Relaxed point defects in WZr3N6 (R3)

Each is one defect in a periodic cell, named by the atoms that it adds and removes. Nearby atoms may have rearranged, and its site needn't be the most stable one. Unless it was free, the lattice is the bulk crystal's, which may come from another functional.

One N vacancy (N47W8Zr24, charge +3), loosely relaxed in r2SCAN:
79
Lattice="-7.0899 -4.0934 5.7903 0 8.1867 5.7903 -7.0899 4.0934 -5.7903" pbc="T T T"
N -8.52 3.216 -2.498
N -5.423 3.166 -2.474
N -7.136 5.843 -2.441
Zr -5.599 1.216 -1.657
W -7.221 4.141 -1.441
Zr -3.878 3.892 -1.274
Zr -7.268 10.037 -1.26
Zr -12.122 0.918 -1.2
Zr -8.589 6.987 -1.156
Zr -8.858 1.388 -1.133
N -10.677 2.405 -0.634
N -6.748 8.059 -0.572
N -3.9 1.797 -0.477
N -7.021 2.321 -0.403
N -8.581 4.892 -0.368
N -5.467 5.074 -0.428
N -9.116 0.772 0.907
N -8.925 7.435 0.939
N -12.264 0.792 0.954
N -1.66 1.335 1.008
N -3.114 3.961 0.953
N -7.417 10.175 0.992
Zr -13.855 2.154 1.211
Zr -2.088 -0.747 1.276
W -7.084 8.399 1.401
W -10.61 2.135 1.545
W -3.552 2.228 1.453
Zr -5.075 4.991 1.542
Zr -8.584 -1.127 1.7
Zr -7.349 1.835 1.672
Zr -8.853 5.432 1.757
N -12.144 3.33 1.943
N -9.132 3.3 1.911
N -5.282 8.801 1.937
N -5.383 2.87 1.965
N -3.876 -0.044 2.054
N -6.755 -0.134 2.17
N -6.799 5.934 2.162
N -10.995 5.923 2.386
N -3.632 6.421 2.371
N -10.598 1.623 3.391
N -7.495 8.406 3.441
N -3.233 2.226 3.503
N -8.974 -0.676 3.816
N -7.427 1.926 3.882
N -2.047 4.896 3.897
N -8.852 5.373 3.945
N -10.241 8.06 3.865
Zr -3.288 0.109 4.07
Zr -12.39 2.739 4.109
Zr -7.04 6.5 4.106
Zr -5.307 2.536 4.153
Zr -9.178 3.252 4.18
W -10.643 6.293 4.324
W -3.295 6.323 4.44
W -7.177 0.056 4.464
Zr -8.819 -2.644 4.643
N -6.782 -1.954 4.8
N -5.257 0.614 4.837
N -12.478 6.872 4.812
N -5.099 7.22 4.766
N -1.912 7.472 4.794
N -10.987 4.023 4.98
N -5.358 3.208 6.09
N -7.184 5.797 6.202
N -7.488 0.175 6.322
N -8.593 3.165 6.252
N -3.427 5.767 6.289
N -10.345 6.311 6.409
Zr -5.595 1.237 7.026
Zr -10.411 4.21 6.976
Zr -5.317 6.812 6.975
Zr -12.322 6.873 7.015
W -7.193 4.252 7.304
Zr -3.827 3.904 7.396
Zr -8.841 1.409 7.515
N -5.539 4.991 8.22
N -7.008 2.246 8.267
N -8.572 4.937 8.343

One N vacancy (N47W8Zr24, charge +1), loosely relaxed in r2SCAN:
79
Lattice="-7.0899 -4.0934 5.7903 0 8.1867 5.7903 -7.0899 4.0934 -5.7903" pbc="T T T"
N -8.696 3.117 -2.456
N -5.576 3.277 -2.464
N -7.129 5.804 -2.482
Zr -5.605 1.189 -1.631
Zr -10.316 4.252 -1.645
W -6.952 4.115 -1.405
Zr -12.057 0.855 -1.17
Zr -8.913 1.401 -1.188
Zr -1.842 1.42 -1.247
Zr -3.79 3.906 -1.166
Zr -8.548 6.984 -1.179
Zr -7.216 9.923 -1.214
N -6.719 8.021 -0.695
N -3.834 1.834 -0.648
N -10.695 2.448 -0.542
N -7.07 2.306 -0.41
N -8.678 4.986 -0.408
N -5.604 4.987 -0.381
N -1.581 1.156 0.86
N -3.184 4.002 0.927
N -8.929 7.557 0.917
N -7.372 10.264 0.866
N -9.188 0.75 0.995
N -12.292 0.756 0.956
Zr -13.877 2.119 1.205
Zr -5.373 10.944 1.198
Zr -1.99 -0.828 1.332
W -10.533 2.103 1.53
W -3.632 2.056 1.579
W -7.055 8.145 1.608
Zr -8.535 -1.194 1.735
Zr -7.392 1.817 1.693
Zr -4.998 4.978 1.694
Zr -8.91 5.497 1.66
Zr -1.809 5.517 1.702
Zr -10.85 7.995 1.713
N -5.391 2.695 1.876
N -9.145 3.32 1.872
N -6.719 6.287 1.878
N -3.9 0.144 1.986
N -12.198 3.319 1.998
N -5.251 8.897 1.991
N -6.766 -0.126 2.205
N -10.901 5.943 2.185
N -3.652 6.491 2.302
N -3.178 2.323 3.415
N -7.495 8.373 3.416
N -10.591 1.669 3.468
N -8.952 -0.686 3.834
N -7.38 2.047 3.837
N -10.261 8.123 3.809
N -5.198 4.862 3.865
N -2.053 4.996 3.927
N -8.76 5.402 3.857
Zr -12.422 2.743 4.035
Zr -5.414 2.71 4.126
Zr -6.818 6.286 4.128
Zr -9.134 3.259 4.16
W -3.633 5.919 4.441
W -7.054 -0.045 4.522
W -10.599 6.1 4.518
N -6.692 -1.893 4.752
N -12.42 6.826 4.775
N -5.242 0.701 4.872
N -10.999 4.23 4.863
N -5.197 7.44 4.933
N -8.721 3.097 6.212
N -5.563 3.27 6.206
N -7.14 5.784 6.228
N -7.491 0.159 6.326
N -3.462 5.838 6.324
N -10.268 6.361 6.351
Zr -5.588 1.214 7.048
Zr -5.345 6.908 6.974
Zr -10.325 4.196 7.063
W -6.943 4.147 7.313
N -7.034 2.283 8.254
N -8.645 4.889 8.339
N -5.575 5.005 8.298

One N vacancy (N47W8Zr24, charge -1), loosely relaxed in r2SCAN:
79
Lattice="-7.0899 -4.0934 5.7903 0 8.1867 5.7903 -7.0899 4.0934 -5.7903" pbc="T T T"
N -8.541 3.214 -2.487
N -5.504 3.223 -2.466
N -7.108 5.851 -2.458
Zr -5.573 1.236 -1.653
Zr -5.314 6.813 -1.601
W -7.204 4.114 -1.468
Zr -12.13 0.897 -1.239
Zr -3.847 3.875 -1.207
Zr -8.508 7.046 -1.201
Zr -7.346 10.036 -1.198
Zr -8.871 1.376 -1.111
Zr -1.758 1.401 -1.145
N -10.686 2.396 -0.67
N -3.859 1.809 -0.591
N -6.732 8.042 -0.616
N -7.051 2.341 -0.396
N -8.615 4.935 -0.405
N -5.487 5.055 -0.394
N -9.052 0.759 0.905
N -8.931 7.498 0.947
N -12.154 0.791 1.018
N -1.681 1.33 1.019
N -3.177 3.96 0.961
N -7.391 10.152 1.002
Zr -2.052 -0.839 1.211
Zr -5.322 10.872 1.261
W -10.774 2.001 1.558
W -3.509 2.165 1.577
W -7.181 8.197 1.58
Zr -7.432 1.953 1.69
Zr -5.116 4.885 1.652
Zr -8.819 5.435 1.708
Zr -1.715 5.401 1.739
N -5.41 2.723 1.913
N -12.095 3.343 1.943
N -9.039 3.346 1.928
N -6.738 6.229 1.914
N -3.885 0.023 2.037
N -5.231 8.84 2.034
N -6.69 -0.165 2.361
N -10.978 5.904 2.366
N -3.651 6.429 2.379
N -10.582 1.614 3.397
N -3.245 2.282 3.49
N -7.496 8.354 3.479
N -8.964 -0.699 3.786
N -1.922 4.846 3.773
N -10.245 8.051 3.844
N -7.505 1.893 3.922
N -8.809 5.463 3.909
Zr -3.293 0.135 4.085
Zr -9.125 3.324 4.104
Zr -6.908 6.306 4.129
W -7.048 0.029 4.173
Zr -5.341 2.718 4.156
W -10.707 6.257 4.215
W -3.47 6.333 4.277
N -6.791 -1.999 4.849
N -5.247 0.67 4.831
N -12.469 6.874 4.825
N -5.059 7.279 4.791
N -1.924 7.414 4.815
N -10.954 4.096 4.923
N -8.572 3.194 6.22
N -5.43 3.229 6.152
N -7.145 5.877 6.234
N -3.443 5.783 6.38
N -7.413 0.137 6.509
N -10.358 6.318 6.482
Zr -6.83 -1.842 6.987
Zr -5.644 1.216 6.985
Zr -10.436 4.27 6.961
Zr -5.245 6.771 6.99
W -7.269 4.126 7.254
Zr -3.871 3.974 7.39
Zr -8.622 7.002 7.459
N -7.017 2.377 8.28
N -8.602 4.906 8.321
N -5.481 5.061 8.261

One N vacancy (N47W8Zr24, charge +2, atomic moments summing to 0.6 μB), loosely relaxed in r2SCAN:
79
Lattice="-7.0899 -4.0934 5.7903 0 8.1867 5.7903 -7.0899 4.0934 -5.7903" pbc="T T T"
N -8.728 3.097 -2.465
N -5.589 3.284 -2.478
N -7.144 5.815 -2.471
Zr -5.595 1.187 -1.67
Zr -10.309 4.26 -1.6
W -6.946 4.073 -1.401
Zr -12.073 0.855 -1.207
Zr -8.907 1.381 -1.21
Zr -3.792 3.94 -1.16
Zr -8.549 6.979 -1.187
Zr -7.183 9.902 -1.203
N -3.839 1.851 -0.644
N -6.704 8.006 -0.612
N -10.681 2.452 -0.5
N -7.064 2.307 -0.432
N -8.71 4.99 -0.401
N -5.634 4.966 -0.366
N -7.372 10.406 0.797
N -1.68 1.233 0.933
N -3.185 4.101 0.883
N -8.901 7.563 0.944
N -9.185 0.743 0.995
N -12.268 0.778 0.958
Zr -13.857 2.137 1.237
Zr -2.01 -0.856 1.341
W -3.531 1.923 1.548
W -10.491 2.046 1.483
W -7.043 8.04 1.587
Zr -7.34 1.831 1.699
Zr -4.978 4.895 1.666
Zr -8.934 5.474 1.67
Zr -1.822 5.518 1.735
Zr -10.838 8.04 1.731
N -5.381 2.735 1.885
N -9.129 3.298 1.886
N -6.714 6.24 1.901
N -3.95 0.15 1.977
N -12.25 3.34 2.03
N -5.265 8.921 1.977
N -6.751 -0.126 2.207
N -10.903 5.964 2.187
N -3.643 6.514 2.384
N -3.155 2.31 3.392
N -7.468 8.326 3.432
N -10.602 1.686 3.488
N -7.377 2.035 3.848
N -10.268 8.189 3.763
N -8.931 -0.638 3.856
N -5.173 4.837 3.899
N -2.03 5.025 3.939
N -8.772 5.376 3.853
Zr -12.431 2.735 4.035
Zr -5.389 2.668 4.07
Zr -9.137 3.221 4.154
Zr -6.852 6.287 4.161
W -3.708 5.94 4.376
Zr -8.918 -2.599 4.545
W -7.074 -0.041 4.528
W -10.606 6.04 4.5
N -12.403 6.843 4.745
N -6.716 -1.896 4.779
N -5.219 0.703 4.893
N -11.009 4.227 4.865
N -5.137 7.405 4.881
N -5.59 3.274 6.173
N -7.163 5.83 6.222
N -7.484 0.184 6.331
N -8.683 3.151 6.252
N -3.459 5.852 6.317
N -10.256 6.371 6.322
Zr -5.56 1.174 7.041
Zr -5.388 6.846 6.971
Zr -12.452 6.878 6.963
Zr -10.329 4.24 7.107
W -6.933 4.015 7.24
Zr -8.526 6.965 7.51
N -7.013 2.319 8.259
N -5.603 4.993 8.273
N -8.752 4.946 8.379

One Zr vacancy (N48W8Zr23, charge -4), loosely relaxed in r2SCAN:
79
Lattice="-7.0899 -4.0934 5.7903 0 8.1867 5.7903 -7.0899 4.0934 -5.7903" pbc="T T T"
N -8.612 3.19 -2.463
N -7.144 5.785 -2.504
N -5.469 3.167 -2.436
Zr -5.326 6.861 -1.668
W -7.132 4.239 -1.426
Zr -8.854 1.422 -1.207
Zr -3.882 3.889 -1.215
Zr -8.596 7.082 -1.156
Zr -7.35 10.05 -1.208
N -6.759 8.027 -0.641
N -3.892 1.789 -0.493
N -10.691 2.457 -0.528
N -7.061 2.166 -0.387
N -5.59 5 -0.396
N -8.564 4.909 -0.348
N -9.031 7.458 0.891
N -12.259 0.775 0.992
N -9.213 0.764 0.993
N -1.678 1.395 1.043
N -3.219 3.978 0.984
N -7.343 10.236 0.962
Zr -13.806 2.174 1.186
Zr -5.354 10.937 1.187
W -3.426 2.067 1.389
W -10.519 2.083 1.469
W -6.982 8.133 1.575
Zr -8.578 -1.201 1.734
Zr -7.346 1.838 1.69
Zr -5.06 4.967 1.784
Zr -8.79 5.527 1.75
Zr -1.75 5.46 1.776
N -6.758 6.268 1.832
N -9.121 3.333 1.916
N -3.894 0.056 1.978
N -5.514 2.86 1.978
N -12.235 3.339 2.031
N -5.215 8.814 1.97
N -6.773 -0.138 2.21
N -10.958 5.925 2.349
N -3.583 6.542 2.336
N -7.572 8.579 3.272
N -10.604 1.66 3.471
N -3.247 2.214 3.511
N -9.023 -0.728 3.789
N -1.952 4.834 3.774
N -7.457 1.916 3.908
N -4.83 4.758 3.935
N -8.844 5.394 3.908
N -10.262 8.093 3.853
Zr -3.269 0.151 4.036
Zr -5.286 2.718 4.081
Zr -5.68 9.355 4.105
Zr -9.208 3.254 4.159
W -10.479 6.205 4.347
W -3.69 6.19 4.34
W -7.096 0.088 4.45
Zr -8.829 -2.761 4.567
Zr -12.143 9.002 4.602
N -6.803 -2.026 4.817
N -5.27 0.601 4.818
N -12.5 6.907 4.808
N -1.919 7.423 4.843
N -10.986 4.113 4.937
N -4.964 7.445 4.856
N -8.591 3.175 6.201
N -5.507 3.22 6.203
N -7.134 5.824 6.205
N -7.508 0.166 6.305
N -3.495 5.757 6.386
N -10.312 6.349 6.368
Zr -5.321 6.856 6.93
Zr -10.316 4.25 6.985
Zr -2.051 7.252 6.966
Zr -5.627 1.223 7.079
W -7.066 4.257 7.122
Zr -3.86 3.904 7.465
N -7.01 2.193 8.268
N -8.612 4.94 8.28
N -5.572 5.032 8.26

One W vacancy (N48W7Zr24, charge -6), loosely relaxed in r2SCAN:
79
Lattice="-7.0899 -4.0934 5.7903 0 8.1867 5.7903 -7.0899 4.0934 -5.7903" pbc="T T T"
N -8.949 2.909 -2.539
N -5.127 3.076 -2.537
N -7.185 6.296 -2.538
Zr -5.573 1.231 -1.664
Zr -10.33 4.214 -1.671
Zr -5.365 6.838 -1.67
Zr -8.819 1.365 -1.22
Zr -3.852 3.965 -1.222
Zr -8.588 6.963 -1.224
Zr -12.048 0.894 -1.13
Zr -1.841 1.395 -1.127
Zr -7.377 9.986 -1.123
N -3.797 1.815 -0.547
N -10.709 2.39 -0.543
N -6.755 8.08 -0.546
N -6.985 1.872 -0.347
N -9.075 5.12 -0.347
N -5.215 5.299 -0.347
N -12.351 0.75 0.95
N -1.565 1.209 0.949
N -9.193 0.72 1.019
N -3.118 3.957 1.018
N -8.96 7.605 1.021
N -7.359 10.305 0.956
Zr -2.046 -0.847 1.274
Zr -13.893 2.189 1.275
Zr -5.33 10.935 1.277
W -3.689 2.056 1.541
W -10.556 2.172 1.539
W -7.024 8.074 1.544
Zr -7.397 1.781 1.64
Zr -4.932 4.982 1.635
Zr -8.932 5.522 1.635
Zr -8.578 -1.174 1.759
N -9.076 3.316 1.845
Zr -1.779 5.441 1.762
Zr -10.908 8.012 1.758
N -3.963 0.138 1.873
N -5.421 2.767 1.851
N -12.075 3.363 1.876
N -6.768 6.209 1.851
N -5.229 8.782 1.881
N -6.755 -0.173 2.3
N -10.954 5.939 2.305
N -3.561 6.522 2.304
N -10.552 1.692 3.41
N -3.278 2.291 3.41
N -7.44 8.294 3.415
N -8.931 -0.647 3.867
N -7.365 2.069 3.852
N -5.193 4.872 3.856
N -2.065 4.864 3.863
N -8.709 5.349 3.854
N -10.269 8.056 3.875
Zr -5.38 2.773 4.104
Zr -9.09 3.277 4.107
Zr -6.798 6.236 4.098
W -7.06 -0.065 4.458
W -10.702 6.151 4.455
W -3.505 6.196 4.454
N -12.469 6.76 4.747
N -6.707 -1.895 4.751
N -2.088 7.413 4.75
N -5.249 0.692 4.862
N -10.958 4.199 4.861
N -5.063 7.393 4.864
N -8.591 3.161 6.215
N -5.524 3.259 6.222
N -7.145 5.856 6.217
N -7.451 0.214 6.334
N -3.55 5.72 6.332
N -10.272 6.342 6.338
Zr -5.565 1.233 6.962
Zr -10.334 4.203 6.959
Zr -5.371 6.845 6.962
W -7.091 4.101 7.348
N -7.042 2.338 8.312
N -8.634 4.93 8.311
N -5.59 5.021 8.316

One W vacancy (N48W7Zr24, charge -5, atomic moments summing to 0.7 μB), loosely relaxed in r2SCAN:
79
Lattice="-7.0899 -4.0934 5.7903 0 8.1867 5.7903 -7.0899 4.0934 -5.7903" pbc="T T T"
N -8.956 2.902 -2.54
N -5.11 3.073 -2.534
N -7.191 6.292 -2.537
Zr -10.337 4.211 -1.667
Zr -5.367 6.839 -1.669
Zr -5.578 1.212 -1.646
Zr -8.829 1.36 -1.221
Zr -3.829 3.977 -1.212
Zr -8.587 6.969 -1.213
Zr -12.06 0.884 -1.13
Zr -1.825 1.394 -1.147
Zr -7.379 9.993 -1.129
N -3.79 1.813 -0.574
N -10.72 2.382 -0.54
N -6.756 8.08 -0.543
N -9.076 5.123 -0.35
N -5.222 5.283 -0.355
N -6.988 1.877 -0.349
N -1.591 1.227 0.95
N -12.355 0.74 0.968
N -9.189 0.726 1.012
N -3.116 3.958 1.013
N -8.957 7.608 1.021
N -7.358 10.309 0.954
Zr -5.336 10.919 1.249
Zr -2.054 -0.849 1.274
Zr -13.894 2.196 1.277
W -10.547 2.171 1.539
W -7.026 8.07 1.546
W -3.66 2.065 1.564
Zr -4.938 4.983 1.633
Zr -8.932 5.519 1.634
Zr -8.569 -1.179 1.745
Zr -7.39 1.786 1.652
N -5.414 2.757 1.844
N -9.079 3.318 1.85
Zr -1.777 5.446 1.757
Zr -10.91 8.012 1.754
N -3.957 0.145 1.874
N -12.086 3.356 1.882
N -6.769 6.212 1.853
N -5.226 8.796 1.899
N -6.752 -0.167 2.295
N -10.952 5.938 2.303
N -3.565 6.518 2.3
N -10.549 1.688 3.409
N -3.279 2.3 3.416
N -7.448 8.297 3.415
N -8.922 -0.645 3.859
N -7.368 2.068 3.853
N -5.195 4.871 3.853
N -2.068 4.865 3.864
N -8.715 5.354 3.856
N -10.273 8.057 3.874
Zr -5.386 2.776 4.106
Zr -9.091 3.283 4.112
Zr -6.799 6.233 4.103
W -3.498 6.189 4.449
W -7.063 -0.061 4.459
W -10.692 6.149 4.453
N -12.467 6.758 4.747
N -2.087 7.412 4.747
N -6.712 -1.898 4.757
N -5.248 0.694 4.861
N -10.961 4.196 4.866
N -5.068 7.392 4.865
N -8.592 3.159 6.216
N -5.523 3.261 6.221
N -7.143 5.857 6.219
N -7.45 0.213 6.333
N -3.55 5.723 6.33
N -10.271 6.342 6.334
Zr -5.563 1.235 6.962
Zr -10.331 4.204 6.964
Zr -5.369 6.845 6.966
W -7.087 4.099 7.347
N -7.041 2.339 8.31
N -8.629 4.931 8.307
N -5.59 5.02 8.318

One interstitial N atom (N49W8Zr24, charge +1), loosely relaxed in r2SCAN:
81
Lattice="-7.0899 -4.0934 5.7903 0 8.1867 5.7903 -7.0899 4.0934 -5.7903" pbc="T T T"
N -8.625 3.197 -2.454
N -5.607 3.288 -2.513
N -7.136 5.93 -2.471
Zr -5.342 6.784 -1.701
Zr -10.31 4.276 -1.606
W -7.049 3.962 -1.471
Zr -8.91 1.386 -1.178
Zr -3.794 3.947 -1.152
Zr -8.54 6.99 -1.246
Zr -7.327 10.043 -1.146
N -3.827 1.857 -0.634
N -10.688 2.446 -0.52
N -6.698 8.015 -0.527
N -7.035 2.392 -0.4
N -8.748 5.013 -0.406
N -5.602 5.014 -0.4
N -9.073 0.773 0.922
N -3.239 4.112 0.873
N -12.123 0.755 1.016
N -1.7 1.32 1.01
N -8.933 7.583 0.951
N -7.371 10.207 0.977
Zr -2.021 -0.878 1.248
Zr -5.322 10.871 1.193
W -10.722 1.946 1.438
W -7.178 8.103 1.439
W -3.508 1.897 1.511
Zr -5.078 4.872 1.572
Zr -7.416 1.938 1.72
Zr -8.913 5.427 1.687
Zr -1.78 5.406 1.698
Zr -10.92 8.055 1.743
N -3.943 0.106 1.917
N -5.424 2.775 1.918
N -12.095 3.309 1.967
N -8.95 3.334 1.966
N -6.783 6.269 1.959
N -5.149 8.929 2.03
N -10.939 5.952 2.294
N -6.658 -0.215 2.375
N -3.647 6.503 2.414
N -3.169 2.245 3.375
N -7.454 8.477 3.437
N -10.579 1.667 3.473
N -8.924 -0.632 3.838
N -1.961 4.905 3.844
N -10.298 8.227 3.752
N -7.45 1.882 3.906
N -8.844 5.415 3.892
N -5.878 4.742 4.007
Zr -5.333 2.605 4.085
Zr -9.118 3.201 4.1
Zr -5.538 9.371 4.068
W -7.063 -0.083 4.197
N -4.64 4.649 4.165
Zr -7.078 6.533 4.174
W -3.358 6.366 4.316
W -10.681 5.983 4.372
Zr -12.104 9.032 4.538
Zr -8.856 -2.666 4.569
N -6.776 -1.974 4.847
N -11.027 4.194 4.837
N -12.487 6.871 4.795
N -5.062 7.352 4.791
N -1.898 7.449 4.833
N -5.21 0.657 4.913
N -8.636 3.154 6.249
N -5.637 3.219 6.195
N -7.172 5.978 6.205
N -10.295 6.357 6.301
N -3.459 5.797 6.386
N -7.413 0.114 6.559
Zr -5.312 6.759 6.908
Zr -6.821 -1.83 7.029
Zr -5.606 1.14 7.001
Zr -10.324 4.289 7.069
W -7.05 3.934 7.254
Zr -8.577 6.965 7.448
N -7.04 2.386 8.318
N -8.748 4.995 8.292
N -5.607 5.006 8.255

One interstitial N atom (N49W8Zr24, charge +3), loosely relaxed in r2SCAN:
81
Lattice="-7.0899 -4.0934 5.7903 0 8.1867 5.7903 -7.0899 4.0934 -5.7903" pbc="T T T"
N -8.529 3.167 -2.477
N -5.435 3.194 -2.458
N -7.099 5.783 -2.483
Zr -10.322 4.182 -1.703
Zr -5.323 6.841 -1.681
Zr -5.581 1.2 -1.647
W -7.15 4.154 -1.439
Zr -12.098 0.899 -1.204
Zr -8.858 1.371 -1.187
Zr -3.878 3.904 -1.244
Zr -8.538 7.04 -1.214
Zr -7.28 10.003 -1.207
N -6.723 8.051 -0.699
N -10.671 2.395 -0.615
N -3.835 1.806 -0.534
N -7.032 2.249 -0.422
N -8.554 4.927 -0.398
N -5.513 5.033 -0.391
N -12.265 0.774 0.94
N -9.168 0.773 0.946
N -8.904 7.542 0.878
N -7.374 10.19 0.935
N -1.639 1.312 0.998
N -3.128 3.963 0.97
Zr -13.817 2.155 1.194
Zr -5.379 10.953 1.247
Zr -2.044 -0.83 1.262
W -3.431 2.148 1.426
W -10.505 2.062 1.533
Zr -5.026 4.951 1.64
W -7.06 8.191 1.574
Zr -8.549 -1.116 1.731
Zr -7.339 1.848 1.655
Zr -8.897 5.502 1.661
Zr -10.788 8.036 1.763
N -5.366 2.732 1.852
N -9.127 3.321 1.865
N -6.741 6.263 1.924
N -3.852 -0.039 2.048
N -12.209 3.348 2.002
N -5.25 8.86 1.969
N -10.922 6.003 2.054
N -6.746 -0.1 2.227
N -3.634 6.472 2.296
N -10.575 1.663 3.419
N -3.164 2.206 3.436
N -7.476 8.359 3.424
N -2.01 4.908 3.816
N -8.796 5.407 3.824
N -10.243 8.069 3.829
N -8.954 -0.641 3.863
N -7.408 1.953 3.857
Zr -5.233 2.463 3.931
N -5.118 4.713 3.927
Zr -9.124 3.302 4.128
Zr -6.879 6.294 4.098
W -3.348 6.285 4.448
W -7.183 0.052 4.472
W -10.637 6.181 4.539
Zr -8.841 -2.656 4.63
N -6.759 -1.934 4.781
N -12.442 6.809 4.762
N -5.082 7.335 4.83
N -1.976 7.461 4.793
N -5.204 0.644 4.927
N -10.966 4.197 4.883
N -5.973 4.424 4.903
N -5.661 3.618 5.886
N -8.622 3.232 6.232
N -7.494 0.189 6.323
N -3.457 5.744 6.272
N -7.245 5.935 6.312
N -10.316 6.372 6.359
Zr -5.54 1.107 7.023
Zr -10.407 4.201 6.999
Zr -5.346 6.838 6.996
W -7.252 4.206 7.446
Zr -8.853 1.423 7.496
N -6.999 2.37 8.206
N -5.562 4.958 8.209
N -8.726 4.966 8.339

One interstitial N atom (N49W8Zr24, charge -1), loosely relaxed in r2SCAN:
81
Lattice="-7.0899 -4.0934 5.7903 0 8.1867 5.7903 -7.0899 4.0934 -5.7903" pbc="T T T"
N -8.539 3.195 -2.479
N -5.542 3.28 -2.46
N -7.119 5.936 -2.497
Zr -10.318 4.232 -1.669
Zr -5.365 6.758 -1.659
W -7.058 3.94 -1.436
Zr -8.914 1.323 -1.175
Zr -1.83 1.374 -1.189
Zr -8.503 6.942 -1.223
Zr -7.283 10.004 -1.185
Zr -3.76 3.937 -1.109
N -10.679 2.4 -0.661
N -3.833 1.842 -0.598
N -6.72 8.029 -0.619
N -7.031 2.349 -0.386
N -8.641 4.964 -0.423
N -5.519 5.034 -0.376
N -9.042 0.692 0.855
N -1.588 1.211 0.925
N -12.231 0.784 0.952
N -8.912 7.568 0.962
N -7.353 10.213 0.967
N -3.175 3.891 1.059
Zr -2.03 -0.848 1.217
Zr -13.914 2.157 1.212
Zr -5.349 10.909 1.207
W -10.741 2.113 1.516
W -3.662 2.053 1.59
W -7.143 8.121 1.556
Zr -8.556 -1.186 1.724
Zr -7.421 1.797 1.699
Zr -4.976 4.98 1.727
Zr -8.902 5.454 1.654
Zr -10.928 7.976 1.685
N -9.137 3.284 1.831
N -5.411 2.673 1.862
N -12.121 3.332 1.915
N -6.718 6.274 1.882
N -3.858 0.051 2.013
N -5.171 8.913 2.025
N -10.889 5.898 2.155
N -6.735 -0.182 2.33
N -3.607 6.532 2.471
N -10.665 1.556 3.314
N -7.442 8.381 3.424
N -3.245 2.268 3.47
N -8.958 -0.691 3.826
N -7.403 2.057 3.824
N -5.225 4.845 3.848
N -8.748 5.419 3.847
N -10.277 8.113 3.766
N -2.078 4.807 3.885
Zr -9.147 3.23 3.991
Zr -5.397 2.753 4.135
Zr -6.754 6.278 4.127
Zr -5.537 9.357 4.102
W -7.001 -0.103 4.409
W -3.367 6.107 4.399
W -10.561 6.071 4.472
Zr -12.064 9.003 4.573
N -11.079 4.291 4.691
N -6.727 -1.944 4.751
N -5.248 0.656 4.837
N -12.464 6.845 4.807
N -2.009 7.366 4.77
N -5.151 7.437 4.956
N -9.7 2.35 5.842
N -8.572 3.199 6.166
N -5.526 3.227 6.2
N -7.138 5.811 6.217
N -7.453 0.13 6.335
N -10.267 6.31 6.325
N -3.518 5.747 6.372
Zr -5.611 1.256 7.004
Zr -10.409 4.135 6.968
Zr -5.312 6.834 6.979
W -7.107 4.159 7.306
Zr -8.842 1.32 7.47
N -7.042 2.257 8.284
N -8.647 4.898 8.304
N -5.642 4.945 8.295

One interstitial N atom (N49W8Zr24, charge -3), loosely relaxed in r2SCAN:
81
Lattice="-7.0899 -4.0934 5.7903 0 8.1867 5.7903 -7.0899 4.0934 -5.7903" pbc="T T T"
N -8.695 3.068 -2.5
N -7.014 5.624 -2.54
N -5.467 3.241 -2.432
Zr -5.583 1.183 -1.66
Zr -10.263 4.205 -1.687
Zr -8.453 6.974 -1.411
W -6.919 4.159 -1.295
Zr -8.859 1.352 -1.222
Zr -3.765 3.902 -1.17
Zr -7.278 9.864 -1.237
N -10.703 2.371 -0.652
N -3.817 1.832 -0.534
N -8.588 4.979 -0.46
N -7.048 2.308 -0.414
N -6.653 7.892 -0.373
N -5.568 5.034 -0.341
N -9.112 0.75 0.9
N -9 7.557 0.932
N -7.385 10.132 0.932
N -12.202 0.746 1.004
N -1.581 1.276 0.954
N -3.18 4.023 0.972
Zr -1.988 -0.826 1.26
Zr -5.388 10.844 1.274
W -10.771 1.895 1.467
W -3.649 2.021 1.521
W -7.293 8.05 1.465
Zr -8.549 -1.161 1.713
Zr -7.419 1.877 1.675
N -11.977 3.332 1.742
Zr -8.948 5.392 1.682
Zr -4.978 5.003 1.777
N -5.377 2.702 1.873
N -9.012 3.312 1.912
Zr -1.743 5.319 1.851
N -6.814 6.2 1.898
N -3.878 0.129 1.955
N -5.108 8.941 2.088
N -10.961 5.919 2.213
N -6.743 -0.128 2.296
N -3.542 6.491 2.352
N -14.164 4.082 2.876
N -10.659 1.661 3.41
N -3.208 2.263 3.458
N -7.423 8.332 3.468
N -9.02 -0.712 3.77
N -5.285 4.837 3.841
N -10.28 8.024 3.836
N -7.349 2.056 3.856
Zr -12.453 2.893 3.949
N -8.796 5.394 3.854
Zr -9.148 3.254 4.034
N -2.201 4.836 4.027
Zr -5.337 2.777 4.136
Zr -6.822 6.292 4.126
W -6.904 0.035 4.395
W -10.638 6.174 4.479
W -3.411 6.272 4.479
Zr -12.108 9.049 4.54
Zr -8.85 -2.664 4.575
N -6.734 -1.891 4.826
N -12.497 6.786 4.798
N -1.994 7.43 4.763
N -5.189 0.657 4.873
N -10.98 4.155 4.875
N -5.08 7.401 4.896
N -7.55 0.329 6.143
N -8.594 3.153 6.183
N -5.611 3.221 6.232
N -7.146 5.905 6.225
N -10.3 6.371 6.313
N -3.479 5.787 6.388
Zr -6.909 -1.713 7.047
Zr -10.398 4.226 7.037
Zr -5.346 6.824 7.01
Zr -5.698 1.213 7.182
W -7.253 4.027 7.156
Zr -3.924 3.925 7.483
N -8.721 4.961 8.252
N -5.478 5.099 8.295
N -7.142 2.577 8.379
